Relaxed structures: C2/c Y2MoO6(100) on P-43m Cu3NbS4(100)

2 cells of Y2MoO6(100) on 4 of Cu3NbS4(100), with [010] along [001]; the film is strained by +2.1% and −0.8% in the plane and −0.4% along its normal. The learned potential PET-MAD placed the film on the substrate, for up to three pairs of terminations. DFT then relaxed up to 6 Å on each side of the interface, with the rest of the substrate held and the rest of the film rigid, and the same atoms of each slab alone.

The interface (48 Cu, 24 Mo, 16 Nb, 144 O, 64 S and 48 Y atoms), relaxed in r2SCAN+rVV10:
344
Lattice="0 10.8955 0 -10.8955 0 0 0 0 60.48" pbc="T T F"
Cu -8.172 2.729 7.751
Cu -2.724 8.177 7.751
S -4.111 1.338 8.912
S -9.519 1.378 8.911
S -6.82 4.074 8.909
S -1.334 4.114 8.914
S -9.559 6.786 8.912
S -4.072 6.826 8.911
S -1.372 9.522 8.909
S -6.782 9.562 8.914
Nb -2.721 2.725 10.094
Nb -8.169 8.173 10.094
Cu -8.112 -0.001 10.241
Cu -2.788 0.004 10.242
Cu -5.443 2.66 10.245
Cu 0 2.785 10.242
Cu -2.665 5.447 10.241
Cu -8.236 5.452 10.242
Cu -10.89 8.108 10.245
Cu -5.448 8.232 10.242
Nb -8.169 2.726 10.279
Nb -2.721 8.174 10.279
S -1.407 1.406 11.494
S -4.041 4.04 11.495
S -6.855 6.854 11.494
S -9.489 9.488 11.495
S -6.842 1.391 11.6
S -9.503 4.055 11.599
S -1.394 6.839 11.6
S -4.056 9.502 11.599
Cu -2.723 2.725 12.891
Cu -8.171 8.173 12.891
Cu -8.172 2.725 12.964
Cu -2.724 8.173 12.964
S -9.506 1.389 14.316
S -4.059 1.389 14.316
S -6.837 4.059 14.316
S -1.389 4.059 14.316
S -9.506 6.837 14.316
S -4.059 6.837 14.316
S -6.837 9.506 14.316
S -1.389 9.506 14.316
Cu -8.172 0 15.651
Cu -2.724 0 15.651
Nb -8.172 2.724 15.651
Cu -5.448 2.724 15.651
Nb -2.724 2.724 15.651
Cu 0 2.724 15.651
Cu -8.172 5.448 15.651
Cu -2.724 5.448 15.651
Nb -8.172 8.172 15.651
Cu -5.448 8.172 15.651
Nb -2.724 8.172 15.651
Cu 0 8.172 15.651
S -6.837 1.389 16.986
S -1.389 1.389 16.986
S -9.506 4.059 16.986
S -4.059 4.059 16.986
S -6.837 6.837 16.986
S -1.389 6.837 16.986
S -9.506 9.506 16.986
S -4.059 9.506 16.986
Cu -8.172 2.724 18.375
Cu -2.724 2.724 18.375
Cu -8.172 8.172 18.375
Cu -2.724 8.172 18.375
S -9.506 1.389 19.764
S -4.059 1.389 19.764
S -6.837 4.059 19.764
S -1.389 4.059 19.764
S -9.506 6.837 19.764
S -4.059 6.837 19.764
S -6.837 9.506 19.764
S -1.389 9.506 19.764
Cu -8.172 0 21.099
Cu -2.724 0 21.099
Nb -8.172 2.724 21.099
Cu -5.448 2.724 21.099
Nb -2.724 2.724 21.099
Cu 0 2.724 21.099
Cu -8.172 5.448 21.099
Cu -2.724 5.448 21.099
Nb -8.172 8.172 21.099
Cu -5.448 8.172 21.099
Nb -2.724 8.172 21.099
Cu 0 8.172 21.099
S -6.837 1.389 22.433
S -1.389 1.389 22.433
S -9.506 4.059 22.433
S -4.059 4.059 22.433
S -6.837 6.837 22.433
S -1.389 6.837 22.433
S -9.506 9.506 22.433
S -4.059 9.506 22.433
Cu -2.627 2.881 23.837
Cu -8.261 8.057 23.763
Cu -8.137 2.846 23.877
Cu -2.754 8.08 23.858
S -6.861 9.486 24.911
S -4.074 1.586 25.064
S -1.356 9.379 25.122
S -9.543 1.567 25.178
S -9.464 6.745 25.233
S -1.393 4.185 25.337
S -3.988 6.79 25.335
S -6.904 4.162 25.358
Cu -8.117 0.046 26.141
Cu -2.751 0.035 26.105
Cu -5.298 8.471 26.085
Nb -8.082 8.186 26.414
Cu -5.465 2.757 26.494
Cu -10.866 8.087 26.48
Nb -2.759 2.762 26.578
Cu -0.011 2.822 26.588
Nb -2.698 8.237 26.648
Nb -8.181 2.727 26.678
Cu -8.277 5.466 26.793
Cu -2.684 5.49 26.83
S -9.494 9.64 27.449
S -4.15 9.764 27.495
S -6.758 1.214 27.567
S -1.398 1.217 27.57
S -4.084 4.044 28.028
S -9.551 4.037 28.086
S -6.979 6.904 28.119
S -1.339 6.954 28.091
Cu -3.186 1.391 28.991
Cu -8.576 8.091 28.955
O -4.981 1.249 29.975
O -1.781 2.796 30.122
O -6.989 3.071 30.084
O -4.455 8.793 30.14
O -8.114 10.802 30.1
O -2.605 10.758 30.141
O -10.789 0.817 30.163
O -9.827 8.7 30.184
Mo -6.025 2.033 31.136
Y -8.549 4.44 31.124
Mo -0.676 1.896 31.219
Y -3.092 4.431 31.15
Y -5.847 7.322 31.171
Y -0.419 7.305 31.189
Mo -3.455 9.745 31.257
Mo -8.867 9.839 31.274
O -10.178 2.907 31.897
O -4.727 2.992 32.019
O -4.603 5.759 32.035
O -2.056 8.796 31.989
O -7.471 8.894 31.985
O -10.058 5.743 32.054
O -7.347 6.042 32.072
O -1.891 6 32.082
O -6.809 0.835 32.274
O -4.165 0.072 32.419
O -9.567 0.083 32.497
O -1.414 0.803 32.478
O -7.467 3.36 32.605
O -2.022 3.35 32.63
O -10.231 8.447 32.65
O -4.77 8.437 32.65
Y -8.681 1.898 33.619
Y -3.254 1.875 33.635
Y -5.962 4.706 33.6
Y -0.52 4.694 33.61
Y -8.694 7.084 33.613
Y -3.237 7.079 33.61
Y -5.986 9.956 33.628
Y -0.541 9.927 33.667
O -9.978 3.336 34.729
O -7.277 8.473 34.744
O -4.543 3.342 34.754
O -1.836 8.466 34.755
O -7.801 0.133 34.862
O -2.357 0.138 34.884
O -10.525 0.785 34.888
O -5.085 0.791 34.868
O -7.387 5.701 35.001
O -1.938 5.702 35.003
O -10.114 6.105 35.004
O -4.665 6.108 34.998
O -7.135 2.86 35.264
O -1.684 2.865 35.266
O -9.867 8.958 35.284
O -4.423 8.97 35.274
Mo -5.735 2.004 36.003
Mo -0.288 2.004 36.003
Mo -8.459 9.812 36.003
Mo -3.011 9.812 36.003
Y -8.872 4.655 36.231
Y -3.424 4.655 36.231
Y -6.148 7.161 36.231
Y -0.701 7.161 36.231
O -9.945 2.692 37.164
O -4.498 2.692 37.164
O -7.221 9.125 37.164
O -1.774 9.125 37.164
O -6.561 1.013 37.259
O -1.113 1.013 37.259
O -9.285 10.803 37.259
O -3.837 10.803 37.259
O -10.715 5.355 37.703
O -5.268 5.355 37.703
O -7.991 6.461 37.703
O -2.543 6.461 37.703
O -7.331 3.677 37.798
O -1.883 3.677 37.798
O -10.055 8.139 37.798
O -4.607 8.139 37.798
Y -8.404 1.714 38.73
Y -2.956 1.714 38.73
Y -5.68 10.103 38.73
Y -0.233 10.103 38.73
Mo -6.093 4.364 38.959
Mo -0.645 4.364 38.959
Mo -8.817 7.452 38.959
Mo -3.369 7.452 38.959
O -10.144 3.503 39.724
O -4.696 3.503 39.724
O -7.42 8.312 39.725
O -1.972 8.312 39.725
O -7.16 0.258 39.924
O -1.712 0.258 39.924
O -9.884 0.663 39.924
O -4.436 0.663 39.924
O -6.733 5.582 40.103
O -1.285 5.582 40.103
O -9.457 6.234 40.103
O -4.009 6.234 40.103
O -7.303 3.031 40.215
O -1.855 3.031 40.215
O -10.027 8.785 40.215
O -4.579 8.785 40.215
Y -5.855 1.639 41.339
Y -0.408 1.639 41.339
Y -8.579 4.433 41.339
Y -3.132 4.433 41.339
Y -5.856 7.382 41.339
Y -0.408 7.382 41.339
Y -8.579 10.177 41.339
Y -3.131 10.177 41.339
O -9.856 3.031 42.464
O -4.408 3.031 42.464
O -7.132 8.785 42.464
O -1.684 8.785 42.464
O -10.425 5.582 42.575
O -4.978 5.582 42.575
O -7.702 6.234 42.575
O -2.254 6.234 42.575
O -9.998 0.258 42.754
O -4.551 0.258 42.754
O -7.275 0.663 42.754
O -1.827 0.663 42.754
O -7.015 3.504 42.954
O -1.567 3.504 42.954
O -9.739 8.312 42.954
O -4.292 8.312 42.954
Mo -5.618 4.365 43.719
Mo -0.17 4.365 43.719
Mo -8.342 7.452 43.719
Mo -2.894 7.452 43.719
Y -8.755 1.714 43.948
Y -3.307 1.714 43.948
Y -6.031 10.103 43.948
Y -0.583 10.103 43.948
O -9.828 3.677 44.88
O -4.38 3.677 44.88
O -7.104 8.139 44.88
O -1.657 8.139 44.88
O -6.444 5.355 44.975
O -0.996 5.355 44.975
O -9.168 6.461 44.975
O -3.72 6.461 44.975
O -10.598 1.013 45.42
O -5.15 1.013 45.42
O -7.874 10.803 45.419
O -2.426 10.803 45.419
O -7.214 2.691 45.515
O -1.766 2.691 45.515
O -9.938 9.125 45.515
O -4.49 9.125 45.515
Y -8.287 4.655 46.447
Y -2.839 4.655 46.447
Y -5.563 7.162 46.447
Y -0.115 7.162 46.447
Mo -5.976 2.004 46.676
Mo -0.528 2.004 46.676
Mo -8.7 9.812 46.676
Mo -3.252 9.812 46.676
O -10.027 2.865 47.441
O -4.579 2.865 47.441
O -7.303 8.951 47.441
O -1.855 8.951 47.441
O -9.769 5.717 47.664
O -4.321 5.717 47.664
O -7.045 6.099 47.665
O -1.597 6.099 47.665
O -9.339 0.135 47.818
O -3.892 0.135 47.818
O -6.617 0.785 47.818
O -1.169 0.785 47.818
O -7.177 3.335 47.951
O -1.73 3.335 47.951
O -9.9 8.483 47.95
O -4.452 8.483 47.95
Y -5.729 4.699 49.042
Y -0.281 4.699 49.042
Y -8.454 7.118 49.039
Y -3.006 7.118 49.039
Y -8.422 1.835 49.09
Y -2.974 1.835 49.09
Y -5.699 9.982 49.087
Y -0.251 9.982 49.087
O -9.636 3.385 49.988
O -4.188 3.385 49.988
O -6.91 8.432 49.987
O -1.462 8.432 49.987
O -7.517 0.069 50.352
O -2.069 0.069 50.352
O -10.24 0.853 50.35
O -4.792 0.853 50.35
O -7.069 5.746 50.608
O -1.621 5.746 50.608
O -9.793 6.071 50.602
O -4.346 6.071 50.602
O -6.95 2.893 50.812
O -1.502 2.893 50.812
O -9.675 8.924 50.812
O -4.227 8.924 50.812
Y -8.606 4.427 51.424
Y -3.158 4.427 51.424
Y -5.883 7.391 51.424
Y -0.435 7.391 51.424
Mo -5.562 1.957 51.603
Mo -0.115 1.957 51.603
Mo -8.29 9.861 51.602
Mo -2.842 9.861 51.602
O -10.041 3.079 52.612
O -4.593 3.079 52.612
O -7.318 8.741 52.611
O -1.87 8.741 52.611
O -6.333 0.955 52.722
O -0.885 0.955 52.722
O -9.059 10.863 52.723
O -3.611 10.863 52.723

The strained slab of C2/c Y2MoO6(100) alone (24 Mo, 144 O and 48 Y atoms), relaxed in r2SCAN+rVV10:
216
Lattice="0 10.8955 0 -10.8955 0 0 0 0 35.84" pbc="T T F"
O -8.118 0 6.549
O -2.67 -0.001 6.55
O -10.841 0.988 6.549
O -5.393 0.989 6.549
O -7.113 3.116 6.671
O -1.666 3.116 6.671
O -9.837 8.767 6.671
O -4.39 8.767 6.671
Mo -6.146 1.993 7.68
Mo -0.699 1.993 7.68
Mo -8.87 9.89 7.679
Mo -3.423 9.889 7.68
Y -8.535 4.462 7.848
Y -3.087 4.462 7.848
Y -5.811 7.419 7.848
Y -0.363 7.419 7.848
O -10.199 2.928 8.46
O -4.752 2.928 8.46
O -7.475 8.954 8.459
O -2.027 8.954 8.46
O -10.066 5.787 8.665
O -4.619 5.788 8.665
O -7.343 6.094 8.665
O -1.895 6.094 8.665
O -9.647 0.105 8.918
O -4.199 0.105 8.918
O -6.923 0.881 8.918
O -1.475 0.881 8.918
O -7.514 3.412 9.29
O -2.066 3.411 9.29
O -10.237 8.47 9.29
O -4.789 8.47 9.29
Y -8.748 1.865 10.177
Y -3.301 1.865 10.177
Y -5.971 4.739 10.221
Y -0.524 4.739 10.221
Y -8.696 7.142 10.222
Y -3.248 7.142 10.222
Y -6.025 10.016 10.176
Y -0.577 10.016 10.177
O -9.992 3.362 11.31
O -4.544 3.362 11.31
O -7.267 8.518 11.31
O -1.819 8.518 11.31
O -7.828 0.168 11.436
O -2.38 0.168 11.436
O -10.552 0.816 11.436
O -5.104 0.816 11.436
O -7.391 5.746 11.596
O -1.944 5.746 11.596
O -10.115 6.134 11.596
O -4.668 6.134 11.596
O -7.136 2.898 11.872
O -1.688 2.898 11.872
O -9.859 8.981 11.872
O -4.412 8.981 11.872
Mo -5.741 2.036 12.584
Mo -0.294 2.036 12.584
Mo -8.465 9.844 12.585
Mo -3.017 9.844 12.585
Y -8.878 4.686 12.813
Y -3.43 4.686 12.813
Y -6.154 7.193 12.813
Y -0.707 7.193 12.813
O -9.951 2.723 13.746
O -4.504 2.723 13.746
O -7.227 9.156 13.745
O -1.78 9.156 13.745
O -6.567 1.045 13.841
O -1.119 1.045 13.841
O -9.291 10.834 13.841
O -3.843 10.834 13.841
O -10.721 5.386 14.285
O -5.274 5.386 14.285
O -7.997 6.493 14.285
O -2.549 6.493 14.285
O -7.337 3.709 14.38
O -1.889 3.709 14.38
O -10.061 8.171 14.38
O -4.613 8.171 14.38
Y -8.41 1.745 15.312
Y -2.962 1.745 15.312
Y -5.686 10.134 15.312
Y -0.238 10.134 15.312
Mo -6.099 4.396 15.541
Mo -0.651 4.396 15.541
Mo -8.823 7.483 15.541
Mo -3.375 7.483 15.541
O -10.15 3.535 16.306
O -4.702 3.535 16.306
O -7.426 8.344 16.307
O -1.978 8.344 16.307
O -7.166 0.29 16.506
O -1.718 0.29 16.506
O -9.89 0.694 16.506
O -4.442 0.694 16.506
O -6.739 5.613 16.685
O -1.291 5.613 16.685
O -9.463 6.266 16.685
O -4.015 6.266 16.685
O -7.309 3.063 16.797
O -1.861 3.063 16.797
O -10.033 8.816 16.796
O -4.585 8.816 16.796
Y -5.861 1.671 17.921
Y -0.414 1.671 17.921
Y -8.585 4.465 17.921
Y -3.138 4.465 17.921
Y -5.862 7.414 17.921
Y -0.414 7.414 17.921
Y -8.585 10.209 17.921
Y -3.138 10.209 17.921
O -9.862 3.063 19.046
O -4.414 3.063 19.046
O -7.138 8.816 19.046
O -1.69 8.816 19.046
O -10.431 5.614 19.157
O -4.984 5.614 19.157
O -7.708 6.266 19.157
O -2.26 6.266 19.157
O -10.005 0.289 19.336
O -4.557 0.289 19.336
O -7.281 0.695 19.336
O -1.833 0.695 19.336
O -7.021 3.535 19.536
O -1.573 3.535 19.536
O -9.745 8.344 19.536
O -4.298 8.344 19.536
Mo -5.624 4.396 20.301
Mo -0.176 4.396 20.301
Mo -8.348 7.483 20.301
Mo -2.9 7.483 20.301
Y -8.761 1.745 20.53
Y -3.313 1.745 20.53
Y -6.037 10.134 20.53
Y -0.589 10.134 20.53
O -9.834 3.709 21.462
O -4.386 3.709 21.462
O -7.11 8.171 21.462
O -1.663 8.171 21.462
O -6.45 5.387 21.557
O -1.002 5.387 21.557
O -9.174 6.493 21.557
O -3.726 6.493 21.557
O -10.604 1.045 22.002
O -5.156 1.045 22.002
O -7.88 10.834 22.001
O -2.432 10.834 22.001
O -7.22 2.723 22.097
O -1.772 2.723 22.097
O -9.944 9.157 22.096
O -4.496 9.157 22.096
Y -8.293 4.686 23.029
Y -2.845 4.686 23.029
Y -5.569 7.193 23.029
Y -0.121 7.193 23.029
Mo -5.982 2.036 23.258
Mo -0.534 2.036 23.258
Mo -8.706 9.844 23.258
Mo -3.258 9.844 23.258
O -10.033 2.896 24.023
O -4.585 2.896 24.023
O -7.309 8.982 24.023
O -1.861 8.982 24.023
O -9.775 5.749 24.246
O -4.327 5.749 24.246
O -7.051 6.131 24.247
O -1.603 6.131 24.247
O -9.345 0.167 24.399
O -3.898 0.167 24.399
O -6.623 0.817 24.4
O -1.175 0.817 24.4
O -7.183 3.366 24.532
O -1.735 3.366 24.532
O -9.906 8.514 24.532
O -4.458 8.514 24.532
Y -5.735 4.731 25.624
Y -0.287 4.731 25.624
Y -8.46 7.15 25.621
Y -3.012 7.15 25.621
Y -8.428 1.867 25.671
Y -2.98 1.867 25.671
Y -5.705 10.014 25.669
Y -0.257 10.014 25.669
O -9.642 3.417 26.57
O -4.194 3.417 26.57
O -6.916 8.464 26.569
O -1.468 8.464 26.569
O -7.523 0.101 26.934
O -2.075 0.101 26.934
O -10.246 0.885 26.932
O -4.798 0.885 26.932
O -7.075 5.777 27.19
O -1.627 5.777 27.19
O -9.799 6.103 27.184
O -4.351 6.103 27.184
O -6.956 2.925 27.394
O -1.508 2.925 27.394
O -9.681 8.956 27.393
O -4.233 8.956 27.393
Y -8.612 4.458 28.006
Y -3.164 4.458 28.006
Y -5.889 7.422 28.006
Y -0.441 7.422 28.006
Mo -5.568 1.989 28.185
Mo -0.12 1.989 28.185
Mo -8.296 9.893 28.184
Mo -2.848 9.893 28.184
O -10.047 3.111 29.194
O -4.599 3.111 29.194
O -7.324 8.772 29.193
O -1.876 8.772 29.193
O -6.339 0.986 29.304
O -0.891 0.986 29.304
O -9.065 10.894 29.305
O -3.617 10.894 29.305
